Relaxed structures: TiN(001) on Ta-ended Ta2AlC(0001) (211 MAX structure)

The metal film is strained to fit the substrate, and the learned potential PET-MAD placed it. DFT then relaxed the substrate's upper half and the film's two nearest planes, with the rest of the film rigid.

The substrate's slab alone (24 Al, 24 C and 48 Ta atoms), relaxed in r2SCAN+rVV10:
96
Lattice="-9.206 0 0 3.0687 -10.6302 0 0 0 31.5226" pbc="T T F"
Al -6.14 -8.857 5.5
Al -3.071 -8.857 5.5
Al -0.003 -8.857 5.5
Al -4.606 -6.2 5.5
Al -1.537 -6.2 5.5
Al 1.532 -6.2 5.5
Al -6.14 -3.542 5.5
Al -3.071 -3.542 5.5
Al -0.003 -3.542 5.5
Al -7.674 -0.885 5.5
Al -4.606 -0.885 5.5
Al -1.537 -0.885 5.5
Ta -4.609 -9.741 7.719
Ta -1.54 -9.741 7.719
Ta 1.529 -9.741 7.719
Ta -6.143 -7.084 7.719
Ta -3.074 -7.084 7.719
Ta -0.006 -7.084 7.719
Ta -7.677 -4.426 7.719
Ta -4.609 -4.426 7.719
Ta -1.54 -4.426 7.719
Ta -6.143 -1.769 7.719
Ta -3.074 -1.769 7.719
Ta -0.006 -1.769 7.719
C -3.071 -10.629 8.976
C -0.003 -10.629 8.976
C 3.066 -10.629 8.976
C -4.606 -7.971 8.976
C -1.537 -7.971 8.976
C 1.532 -7.971 8.976
C -6.14 -5.314 8.976
C -3.072 -5.314 8.976
C -0.003 -5.314 8.976
C -7.675 -2.656 8.976
C -4.606 -2.656 8.976
C -1.537 -2.656 8.976
Ta -6.137 -8.858 10.237
Ta -3.069 -8.858 10.237
Ta 0 -8.858 10.237
Ta -4.603 -6.201 10.237
Ta -1.534 -6.201 10.237
Ta 1.534 -6.201 10.237
Ta -6.137 -3.543 10.237
Ta -3.069 -3.543 10.237
Ta 0 -3.543 10.237
Ta -7.672 -0.886 10.237
Ta -4.603 -0.886 10.237
Ta -1.534 -0.886 10.237
Al -4.603 -9.744 12.456
Al -1.534 -9.744 12.456
Al 1.534 -9.744 12.456
Al -6.137 -7.087 12.456
Al -3.069 -7.087 12.456
Al 0 -7.087 12.456
Al -7.672 -4.429 12.456
Al -4.603 -4.429 12.456
Al -1.534 -4.429 12.456
Al -6.137 -1.772 12.456
Al -3.069 -1.772 12.456
Al 0 -1.772 12.456
Ta -6.135 -8.859 14.699
Ta -3.067 -8.859 14.699
Ta 0.002 -8.859 14.699
Ta -4.601 -6.201 14.699
Ta -1.532 -6.201 14.699
Ta 1.536 -6.201 14.699
Ta -6.135 -3.544 14.699
Ta -3.067 -3.544 14.699
Ta 0.002 -3.544 14.699
Ta -7.67 -0.886 14.699
Ta -4.601 -0.886 14.699
Ta -1.532 -0.886 14.699
C -4.601 -7.973 15.964
C -1.532 -7.973 15.964
C 1.536 -7.973 15.964
C -6.135 -5.316 15.964
C -3.067 -5.316 15.964
C 0.002 -5.316 15.964
C -7.67 -2.658 15.964
C -4.601 -2.658 15.964
C -1.532 -2.658 15.964
C -9.204 -0.001 15.964
C -6.135 -0.001 15.964
C -3.067 -0.001 15.964
Ta -4.6 -9.745 17.164
Ta -1.532 -9.745 17.164
Ta 1.537 -9.745 17.164
Ta -6.135 -7.088 17.164
Ta -3.066 -7.088 17.164
Ta 0.003 -7.088 17.164
Ta -7.669 -4.43 17.164
Ta -4.6 -4.43 17.164
Ta -1.532 -4.43 17.164
Ta -6.135 -1.773 17.164
Ta -3.066 -1.773 17.164
Ta 0.003 -1.773 17.164

The strained film alone (44 N and 44 Ti atoms), relaxed in r2SCAN+rVV10:
88
Lattice="-9.206 0 0 3.0687 -10.6302 0 0 0 31.5226" pbc="T T F"
N 2.233 -9.687 19.396
N -0.556 -8.721 19.396
N -3.346 -7.754 19.396
N -6.136 -6.788 19.396
N 0.281 -5.822 19.396
N -2.509 -4.855 19.396
N -5.299 -3.889 19.396
N -8.088 -2.922 19.396
N -1.672 -1.956 19.396
N -4.462 -0.99 19.396
N -7.252 -0.023 19.396
Ti -2.369 -9.687 19.554
Ti -5.159 -8.721 19.554
Ti 1.257 -7.755 19.554
Ti -1.532 -6.788 19.554
Ti -4.322 -5.822 19.554
Ti -7.112 -4.855 19.554
Ti -0.696 -3.889 19.554
Ti -3.485 -2.923 19.554
Ti -6.275 -1.956 19.554
Ti 0.141 -0.99 19.554
Ti -2.648 -0.024 19.554
N -2.369 -9.687 21.55
N -5.159 -8.721 21.55
N 1.257 -7.755 21.55
N -1.533 -6.788 21.55
N -4.322 -5.822 21.55
N -7.112 -4.855 21.55
N -0.696 -3.889 21.55
N -3.485 -2.923 21.55
N -6.275 -1.956 21.55
N 0.141 -0.99 21.55
N -2.648 -0.024 21.55
Ti 2.234 -9.687 21.562
Ti -0.556 -8.721 21.562
Ti -3.346 -7.754 21.562
Ti -6.136 -6.788 21.562
Ti 0.281 -5.822 21.562
Ti -2.509 -4.855 21.562
Ti -5.299 -3.889 21.562
Ti -8.088 -2.922 21.562
Ti -1.672 -1.956 21.562
Ti -4.462 -0.989 21.562
Ti -7.251 -0.023 21.562
Ti -2.37 -9.687 23.677
N 2.233 -9.687 23.677
Ti -5.159 -8.721 23.677
N -0.556 -8.721 23.677
N -3.346 -7.755 23.677
Ti 1.257 -7.755 23.677
N -6.136 -6.788 23.677
Ti -1.533 -6.788 23.677
Ti -4.322 -5.822 23.677
N 0.281 -5.822 23.677
Ti -7.112 -4.855 23.677
N -2.509 -4.855 23.677
N -5.299 -3.889 23.677
Ti -0.696 -3.889 23.677
N -8.089 -2.923 23.677
Ti -3.486 -2.923 23.677
Ti -6.275 -1.956 23.677
N -1.672 -1.956 23.677
N -4.462 -0.99 23.677
Ti 0.141 -0.99 23.677
N -7.252 -0.024 23.677
Ti -2.649 -0.024 23.677
N -2.37 -9.687 25.79
Ti 2.233 -9.688 25.79
N -5.159 -8.721 25.79
Ti -0.556 -8.721 25.79
Ti -3.346 -7.755 25.79
N 1.257 -7.755 25.79
Ti -6.136 -6.788 25.79
N -1.533 -6.788 25.79
N -4.322 -5.822 25.79
Ti 0.281 -5.822 25.79
N -7.112 -4.855 25.79
Ti -2.509 -4.855 25.79
Ti -5.299 -3.889 25.79
N -0.696 -3.889 25.79
Ti -8.089 -2.923 25.79
N -3.486 -2.923 25.79
N -6.275 -1.956 25.79
Ti -1.672 -1.956 25.79
Ti -4.462 -0.99 25.79
N 0.141 -0.99 25.79
Ti -7.252 -0.024 25.79
N -2.649 -0.024 25.79
